Relaxed structures from a DFT study of interstitial Zn at the Lomer edge dislocation in Si (Fd-3m)

They can include metastable forms and reference structures, such as a clean host or a free molecule. Learned potentials proposed many of the starting structures, and made any amorphous part.

The defect in the dipole's cell (Si560Zn, charge +1, net moment 0.3 μB), relaxed in r2SCAN:
561
Lattice="19.118 -19.3038 -1.9265 19.1181 19.3038 1.9234 0 0 15.3992" pbc="T T T"
Si 19.204 -17.249 -0.001
Si 21.218 -15.865 -0.002
Si 17.399 -15.835 0
Si 15.895 -11.681 -0.002
Si 19.63 -11.737 -0.002
Si 23.469 -11.732 -0.002
Si 12.126 -11.557 -0.002
Si 25.448 -10.368 -0.002
Si 10.195 -10.292 -0.001
Si 14.051 -10.293 -0.002
Si 17.784 -10.318 -0.003
Si 21.552 -10.343 -0.002
Si 8.271 -6.472 -0.001
Si 12.111 -6.472 -0.001
Si 15.822 -6.308 -0.002
Si 19.528 -6.192 -0.003
Si 23.395 -6.166 -0.003
Si 27.352 -6.045 -0.003
Si 31.276 -6.047 -0.002
Si 10.192 -5.236 -0.001
Si 6.489 -5.021 0
Si 13.896 -5.02 -0.001
Si 17.577 -4.812 -0.002
Si 21.394 -4.804 -0.003
Si 25.288 -4.741 -0.003
Si 33.338 -4.743 -0.003
Si 29.314 -4.594 -0.002
Si 9 -1.242 -0.001
Si 11.381 -1.243 0
Zn 29.313 -1.2 0.002
Si 5.413 -0.764 0
Si 14.968 -0.763 -0.002
Si 1.547 -0.709 0
Si 18.839 -0.708 -0.002
Si 22.707 -0.668 -0.002
Si 35.919 -0.668 -0.003
Si 26.639 -0.542 -0.002
Si 31.991 -0.541 -0.003
Si 18.852 -18.592 1.924
Si 17.586 -14.482 1.926
Si 21.397 -14.495 1.923
Si 19.535 -13.103 1.924
Si 23.396 -13.134 1.923
Si 15.829 -12.992 1.924
Si 10.192 -9.012 1.924
Si 14.049 -9.009 1.923
Si 17.782 -8.982 1.922
Si 21.551 -8.953 1.922
Si 25.449 -8.934 1.924
Si 29.313 -8.927 1.923
Si 8.262 -7.746 1.924
Si 12.126 -7.746 1.924
Si 15.894 -7.62 1.923
Si 19.627 -7.56 1.922
Si 23.47 -7.568 1.922
Si 27.374 -7.485 1.925
Si 10.19 -3.992 1.924
Si 6.583 -3.721 1.925
Si 13.798 -3.72 1.923
Si 17.38 -3.457 1.922
Si 21.206 -3.434 1.922
Si 25.144 -3.345 1.922
Si 33.484 -3.347 1.923
Si 29.315 -3.1 1.906
Si 8.503 -2.475 1.924
Si 11.878 -2.475 1.925
Si 4.987 -2.096 1.925
Si 15.396 -2.094 1.923
Si 19.193 -2.05 1.924
Si 23.048 -2.019 1.92
Si 35.579 -2.019 1.92
Si 27.042 -1.902 1.94
Si 31.588 -1.902 1.939
Si 7.939 1.897 1.925
Si 12.444 1.897 1.924
Si 3.94 2.023 1.925
Si 16.444 2.022 1.924
Si 20.302 2.053 1.924
Si 24.089 2.107 1.93
Si 34.538 2.108 1.928
Si 27.622 2.481 1.948
Si 31.006 2.482 1.949
Si 10.191 3.113 1.924
Si 6.044 3.345 1.924
Si 14.34 3.344 1.925
Si 18.288 3.437 1.925
Si 22.111 3.467 1.927
Si 25.697 3.722 1.927
Si 32.932 3.723 1.924
Si 29.314 3.994 1.923
Si 8.257 7.485 1.924
Si 12.13 7.484 1.924
Si 16.036 7.57 1.924
Si 19.876 7.564 1.925
Si 23.611 7.621 1.923
Si 27.379 7.746 1.923
Si 10.194 8.928 1.924
Si 14.057 8.934 1.924
Si 17.953 8.957 1.925
Si 21.723 8.984 1.924
Si 25.456 9.01 1.923
Si 23.68 12.994 1.924
Si 16.112 13.136 1.924
Si 19.977 13.109 1.924
Si 18.113 14.498 1.924
Si 21.928 14.489 1.924
Si 19.202 -17.249 3.849
Si 21.216 -15.866 3.848
Si 17.395 -15.839 3.849
Si 15.895 -11.68 3.849
Si 19.631 -11.737 3.848
Si 23.469 -11.732 3.848
Si 12.126 -11.557 3.849
Si 25.448 -10.369 3.848
Si 10.195 -10.292 3.849
Si 14.051 -10.293 3.848
Si 17.784 -10.318 3.848
Si 21.552 -10.343 3.848
Si 8.271 -6.472 3.849
Si 12.111 -6.471 3.848
Si 15.822 -6.308 3.848
Si 19.528 -6.192 3.847
Si 23.396 -6.166 3.847
Si 10.192 -5.236 3.849
Si 6.489 -5.021 3.85
Si 13.896 -5.02 3.849
Si 17.577 -4.812 3.847
Si 21.394 -4.804 3.847
Si 25.289 -4.742 3.848
Si 33.338 -4.743 3.849
Si 29.314 -4.584 3.848
Si 9 -1.242 3.849
Si 11.381 -1.243 3.85
Si 5.411 -0.764 3.85
Si 14.97 -0.763 3.848
Si 18.842 -0.708 3.848
Si 22.718 -0.667 3.847
Si 35.909 -0.667 3.847
Si 7.544 0.547 3.849
Si 12.838 0.547 3.849
Si 3.604 0.67 3.85
Si 16.781 0.67 3.849
Si 20.658 0.71 3.848
Si 34.108 0.774 3.85
Si 10.193 4.574 3.849
Si 6.17 4.743 3.849
Si 14.215 4.741 3.85
Si 18.108 4.807 3.85
Si 33.02 5.024 3.849
Si 29.314 5.239 3.85
Si 8.231 6.038 3.849
Si 12.154 6.037 3.849
Si 16.108 6.168 3.85
Si 27.392 6.472 3.848
Si 31.236 6.472 3.847
Si 17.955 10.348 3.849
Si 21.723 10.32 3.849
Si 25.455 10.293 3.848
Si 16.037 11.734 3.849
Si 19.878 11.742 3.849
Si 23.612 11.682 3.849
Si 22.121 15.844 3.849
Si 18.3 15.868 3.848
Si 20.313 17.253 3.848
Si 27.35 -6.039 3.851
Si 31.277 -6.041 3.851
Si 1.544 -0.709 3.85
Si 26.649 -0.544 3.854
Si 31.98 -0.545 3.853
Si 24.522 0.774 3.852
Si 28.124 1.231 3.856
Si 30.505 1.23 3.857
Si 21.92 4.819 3.852
Si 25.606 5.023 3.851
Si 19.972 6.198 3.851
Si 23.679 6.31 3.85
Si 14.059 10.368 3.85
Si 12.133 11.817 3.852
Si 18.85 -18.593 5.773
Si 17.585 -14.482 5.772
Si 21.396 -14.495 5.772
Si 19.534 -13.104 5.772
Si 23.396 -13.135 5.772
Si 15.827 -12.994 5.773
Si 10.192 -9.012 5.774
Si 14.049 -9.009 5.773
Si 17.783 -8.981 5.772
Si 21.552 -8.953 5.772
Si 25.448 -8.935 5.774
Si 29.312 -8.925 5.772
Si 8.261 -7.746 5.774
Si 12.126 -7.745 5.774
Si 15.894 -7.62 5.773
Si 19.628 -7.559 5.772
Si 23.47 -7.568 5.772
Si 27.372 -7.484 5.773
Si 10.19 -3.991 5.774
Si 6.582 -3.72 5.775
Si 13.799 -3.72 5.773
Si 17.382 -3.456 5.772
Si 21.212 -3.434 5.772
Si 25.162 -3.343 5.772
Si 33.465 -3.344 5.773
Si 29.315 -3.117 5.769
Si 8.503 -2.475 5.774
Si 11.879 -2.475 5.775
Si 4.985 -2.096 5.775
Si 15.398 -2.094 5.773
Si 19.197 -2.05 5.773
Si 23.057 -2.02 5.772
Si 35.57 -2.021 5.772
Si 27.059 -1.899 5.772
Si 31.569 -1.899 5.772
Si 7.939 1.897 5.774
Si 12.444 1.897 5.774
Si 3.94 2.023 5.775
Si 16.445 2.022 5.774
Si 20.305 2.052 5.773
Si 24.098 2.101 5.776
Si 34.529 2.102 5.774
Si 27.625 2.474 5.774
Si 31.003 2.475 5.775
Si 10.191 3.113 5.774
Si 6.044 3.345 5.774
Si 14.34 3.344 5.775
Si 18.29 3.435 5.774
Si 22.116 3.463 5.777
Si 25.704 3.719 5.773
Si 32.926 3.719 5.772
Si 29.315 3.989 5.772
Si 8.257 7.485 5.774
Si 12.13 7.484 5.774
Si 16.036 7.569 5.775
Si 19.874 7.565 5.775
Si 23.611 7.623 5.774
Si 27.379 7.746 5.773
Si 10.194 8.928 5.775
Si 14.057 8.934 5.775
Si 17.952 8.958 5.775
Si 21.722 8.984 5.775
Si 25.457 9.01 5.773
Si 23.68 12.995 5.773
Si 16.112 13.136 5.774
Si 19.977 13.109 5.774
Si 18.113 14.498 5.774
Si 21.928 14.489 5.774
Si 19.202 -17.249 7.697
Si 21.217 -15.866 7.697
Si 17.395 -15.839 7.695
Si 15.895 -11.68 7.696
Si 19.63 -11.737 7.696
Si 23.468 -11.733 7.697
Si 12.126 -11.557 7.697
Si 25.447 -10.371 7.697
Si 10.195 -10.292 7.699
Si 14.051 -10.293 7.698
Si 17.784 -10.318 7.697
Si 21.552 -10.343 7.697
Si 8.27 -6.472 7.699
Si 12.111 -6.471 7.698
Si 15.822 -6.308 7.697
Si 19.529 -6.192 7.697
Si 23.396 -6.166 7.697
Si 27.351 -6.036 7.697
Si 31.275 -6.037 7.698
Si 10.192 -5.236 7.699
Si 6.488 -5.021 7.7
Si 13.896 -5.02 7.698
Si 17.578 -4.812 7.697
Si 21.395 -4.804 7.697
Si 25.289 -4.741 7.697
Si 33.337 -4.742 7.698
Si 29.313 -4.572 7.698
Si 9 -1.242 7.699
Si 11.381 -1.243 7.699
Si 5.411 -0.764 7.7
Si 14.97 -0.763 7.698
Si 1.542 -0.709 7.699
Si 18.843 -0.708 7.698
Si 22.72 -0.668 7.697
Si 35.906 -0.668 7.697
Si 26.664 -0.549 7.698
Si 31.966 -0.549 7.697
Si 7.544 0.547 7.699
Si 12.838 0.547 7.699
Si 3.603 0.67 7.699
Si 16.782 0.67 7.699
Si 20.659 0.71 7.698
Si 24.53 0.765 7.698
Si 34.1 0.766 7.696
Si 28.124 1.239 7.697
Si 30.506 1.239 7.698
Si 10.193 4.573 7.699
Si 6.17 4.742 7.699
Si 14.215 4.741 7.699
Si 18.109 4.805 7.699
Si 21.921 4.819 7.698
Si 25.609 5.02 7.698
Si 33.017 5.021 7.696
Si 29.314 5.235 7.697
Si 8.231 6.037 7.699
Si 12.154 6.037 7.699
Si 16.109 6.166 7.699
Si 19.972 6.198 7.699
Si 23.682 6.308 7.698
Si 27.394 6.471 7.697
Si 31.235 6.471 7.696
Si 17.954 10.349 7.699
Si 21.722 10.321 7.699
Si 25.455 10.294 7.698
Si 14.059 10.367 7.701
Si 16.037 11.734 7.699
Si 19.877 11.742 7.699
Si 23.612 11.682 7.698
Si 12.134 11.819 7.701
Si 22.118 15.845 7.699
Si 18.293 15.868 7.699
Si 20.308 17.252 7.698
Si 18.851 -18.593 9.622
Si 17.586 -14.482 9.619
Si 21.397 -14.495 9.622
Si 19.535 -13.104 9.621
Si 23.396 -13.135 9.622
Si 15.829 -12.992 9.621
Si 10.192 -9.012 9.623
Si 14.048 -9.01 9.622
Si 17.782 -8.982 9.622
Si 21.551 -8.953 9.622
Si 25.448 -8.935 9.621
Si 29.313 -8.925 9.622
Si 8.261 -7.746 9.624
Si 12.126 -7.746 9.623
Si 15.894 -7.621 9.622
Si 19.627 -7.56 9.622
Si 23.469 -7.568 9.622
Si 27.373 -7.484 9.622
Si 10.19 -3.991 9.624
Si 6.582 -3.72 9.624
Si 13.799 -3.72 9.623
Si 17.382 -3.456 9.622
Si 21.212 -3.434 9.622
Si 25.162 -3.343 9.622
Si 33.465 -3.344 9.623
Si 29.314 -3.117 9.627
Si 8.503 -2.475 9.624
Si 11.878 -2.475 9.624
Si 4.985 -2.096 9.624
Si 15.397 -2.094 9.623
Si 19.197 -2.05 9.623
Si 23.057 -2.02 9.623
Si 35.57 -2.02 9.622
Si 27.059 -1.899 9.623
Si 31.569 -1.899 9.623
Si 7.939 1.897 9.624
Si 12.445 1.897 9.624
Si 3.94 2.022 9.624
Si 16.445 2.022 9.623
Si 20.305 2.052 9.622
Si 24.097 2.101 9.62
Si 34.53 2.102 9.618
Si 27.625 2.474 9.62
Si 31.003 2.474 9.62
Si 10.191 3.112 9.624
Si 6.044 3.345 9.623
Si 14.34 3.344 9.624
Si 18.29 3.435 9.624
Si 22.115 3.463 9.621
Si 25.704 3.718 9.622
Si 32.926 3.719 9.621
Si 29.314 3.989 9.622
Si 8.258 7.485 9.624
Si 12.13 7.484 9.624
Si 16.037 7.567 9.624
Si 19.875 7.565 9.623
Si 23.61 7.622 9.622
Si 27.379 7.746 9.621
Si 10.194 8.929 9.624
Si 14.059 8.931 9.624
Si 17.953 8.958 9.624
Si 21.722 8.984 9.623
Si 25.456 9.01 9.623
Si 23.68 12.995 9.623
Si 16.111 13.136 9.624
Si 19.976 13.109 9.624
Si 18.111 14.498 9.624
Si 21.927 14.489 9.623
Si 19.203 -17.249 11.547
Si 21.218 -15.865 11.547
Si 17.399 -15.834 11.544
Si 15.894 -11.681 11.547
Si 19.63 -11.738 11.546
Si 23.469 -11.732 11.546
Si 12.126 -11.557 11.547
Si 25.448 -10.369 11.546
Si 10.195 -10.292 11.549
Si 14.051 -10.293 11.548
Si 17.783 -10.318 11.547
Si 21.552 -10.344 11.546
Si 8.27 -6.472 11.549
Si 12.111 -6.472 11.548
Si 15.822 -6.308 11.547
Si 19.528 -6.192 11.546
Si 23.395 -6.166 11.547
Si 27.35 -6.039 11.544
Si 31.277 -6.041 11.544
Si 10.192 -5.236 11.549
Si 6.489 -5.021 11.549
Si 13.896 -5.02 11.548
Si 17.577 -4.812 11.547
Si 21.394 -4.804 11.547
Si 25.289 -4.742 11.546
Si 33.338 -4.743 11.546
Si 29.314 -4.583 11.549
Si 9 -1.242 11.548
Si 11.381 -1.243 11.549
Si 5.411 -0.764 11.549
Si 14.97 -0.763 11.547
Si 1.544 -0.709 11.549
Si 18.842 -0.708 11.547
Si 22.717 -0.668 11.547
Si 35.909 -0.667 11.546
Si 26.647 -0.545 11.543
Si 31.98 -0.545 11.542
Si 7.544 0.547 11.549
Si 12.838 0.547 11.549
Si 3.604 0.67 11.549
Si 16.781 0.67 11.548
Si 20.658 0.71 11.548
Si 24.521 0.774 11.544
Si 34.108 0.774 11.543
Si 28.124 1.23 11.537
Si 30.505 1.23 11.538
Si 10.193 4.573 11.549
Si 6.17 4.742 11.548
Si 14.215 4.741 11.549
Si 18.108 4.806 11.548
Si 21.92 4.819 11.545
Si 25.606 5.022 11.545
Si 33.02 5.024 11.543
Si 29.314 5.239 11.544
Si 8.231 6.037 11.548
Si 12.154 6.037 11.549
Si 16.109 6.166 11.549
Si 19.972 6.198 11.547
Si 23.679 6.311 11.547
Si 27.392 6.472 11.547
Si 31.236 6.473 11.546
Si 17.955 10.348 11.549
Si 21.723 10.32 11.548
Si 25.454 10.294 11.547
Si 14.059 10.366 11.547
Si 16.037 11.734 11.549
Si 19.878 11.741 11.549
Si 23.612 11.682 11.548
Si 12.135 11.818 11.548
Si 22.118 15.845 11.548
Si 18.293 15.868 11.549
Si 20.309 17.252 11.548
Si 27.622 2.481 13.446
Si 31.006 2.482 13.447
Si 18.856 -18.59 13.473
Si 17.584 -14.483 13.472
Si 21.396 -14.495 13.472
Si 19.534 -13.104 13.472
Si 23.396 -13.134 13.472
Si 15.827 -12.994 13.472
Si 10.192 -9.012 13.473
Si 14.049 -9.009 13.472
Si 17.782 -8.982 13.472
Si 21.551 -8.953 13.471
Si 25.448 -8.935 13.471
Si 29.312 -8.927 13.471
Si 8.261 -7.746 13.474
Si 12.126 -7.746 13.473
Si 15.894 -7.62 13.472
Si 19.627 -7.559 13.471
Si 23.469 -7.568 13.471
Si 27.374 -7.485 13.469
Si 10.191 -3.992 13.474
Si 6.583 -3.721 13.474
Si 13.798 -3.72 13.473
Si 17.379 -3.457 13.471
Si 21.206 -3.434 13.472
Si 25.144 -3.345 13.471
Si 33.484 -3.346 13.471
Si 29.315 -3.098 13.492
Si 8.504 -2.475 13.473
Si 11.878 -2.475 13.474
Si 4.987 -2.096 13.474
Si 15.396 -2.094 13.473
Si 19.193 -2.049 13.472
Si 23.048 -2.019 13.475
Si 35.58 -2.019 13.473
Si 27.04 -1.902 13.456
Si 31.589 -1.902 13.456
Si 7.939 1.897 13.474
Si 12.444 1.897 13.473
Si 3.941 2.023 13.474
Si 16.444 2.022 13.473
Si 20.303 2.053 13.472
Si 24.089 2.107 13.466
Si 34.538 2.109 13.464
Si 10.191 3.113 13.473
Si 6.044 3.345 13.473
Si 14.34 3.344 13.474
Si 18.289 3.436 13.473
Si 22.111 3.467 13.471
Si 25.697 3.722 13.47
Si 32.932 3.723 13.468
Si 29.313 3.994 13.471
Si 8.257 7.484 13.473
Si 12.13 7.484 13.473
Si 16.036 7.569 13.473
Si 19.876 7.564 13.473
Si 23.611 7.621 13.473
Si 27.379 7.746 13.472
Si 10.194 8.928 13.473
Si 14.057 8.933 13.472
Si 17.953 8.957 13.474
Si 21.723 8.984 13.474
Si 25.457 9.01 13.473
Si 23.68 12.995 13.473
Si 16.112 13.136 13.474
Si 19.977 13.109 13.473
Si 18.113 14.498 13.473
Si 21.928 14.489 13.473
Si 7.545 0.548 15.399
Si 12.837 0.548 15.399
Si 3.606 0.67 15.399
Si 16.779 0.67 15.398
Si 20.652 0.712 15.398
Si 24.495 0.792 15.398
Si 34.135 0.792 15.396
Si 28.099 1.28 15.396
Si 30.529 1.28 15.398
Si 10.193 4.574 15.398
Si 6.17 4.742 15.398
Si 14.215 4.741 15.399
Si 18.108 4.806 15.399
Si 21.922 4.818 15.398
Si 25.609 5.019 15.398
Si 33.017 5.02 15.396
Si 29.313 5.237 15.396
Si 8.231 6.038 15.398
Si 12.154 6.037 15.398
Si 16.108 6.167 15.399
Si 19.972 6.197 15.399
Si 23.682 6.308 15.398
Si 27.393 6.472 15.397
Si 31.236 6.472 15.396
Si 17.955 10.348 15.399
Si 21.723 10.32 15.398
Si 25.454 10.294 15.397
Si 14.059 10.368 15.397
Si 16.037 11.734 15.398
Si 19.878 11.742 15.398
Si 23.612 11.682 15.398
Si 12.133 11.817 15.396
Si 22.121 15.845 15.398
Si 18.3 15.868 15.399
Si 20.313 17.252 15.397
